Relaxed surfaces of CaTiO3 (Pnma)

Miller indices refer to the conventional cell with roughly a = 5.4 Å, b = 7.6 Å, c = 5.4 Å. A slab's termination, or an adsorbate's site, needn't be the most stable one. Unless it was free, the lattice is the bulk crystal's, which may come from another functional.

A (001) slab with H added as an adsorbate (Ca8HO24Ti8, net moment 1 μB), relaxed in RPBE with the first 28 atoms held:
41
Lattice="5.5444 0 0 0 7.7532 0 0 0 25.4951" pbc="T T F"
O 4.525 0.05 6.43
O 4.525 3.826 6.43
O 2.527 5.815 6.929
Ca 0.155 5.815 7.089
O 2.539 1.938 7.316
Ca 0.162 1.938 7.365
Ti 3.034 3.921 7.381
Ti 3.034 7.709 7.381
O 1.023 4.061 8.45
O 1.023 7.569 8.45
O 3.765 4.089 9.041
O 3.765 7.541 9.041
O 5.326 1.938 9.728
Ti 0.108 0.006 10.031
Ti 0.108 3.87 10.031
Ca 3.003 1.938 10.234
Ca 2.644 5.815 10.204
O 0.015 5.815 10.448
O 1.535 0.284 11.204
O 1.535 3.593 11.204
O 4.307 0.284 11.792
O 4.307 3.593 11.792
O 2.787 5.815 12.547
Ca 0.231 1.938 12.762
Ca 5.417 5.815 12.791
Ti 2.88 0.006 12.964
Ti 2.88 3.87 12.964
O 2.554 1.938 13.267
O 0.998 4.1 14.006
O 1.075 7.496 14.1
O 3.823 4.06 14.579
O 3.902 7.557 14.592
Ca 2.913 1.993 15.603
Ti 0.039 7.655 15.572
Ti 0.221 3.898 15.652
O 5.302 1.947 15.767
Ca 2.86 5.769 15.837
O 5.258 5.823 16.199
O 1.732 3.828 16.61
O 1.863 0.059 16.773
H 1.649 0.161 17.713
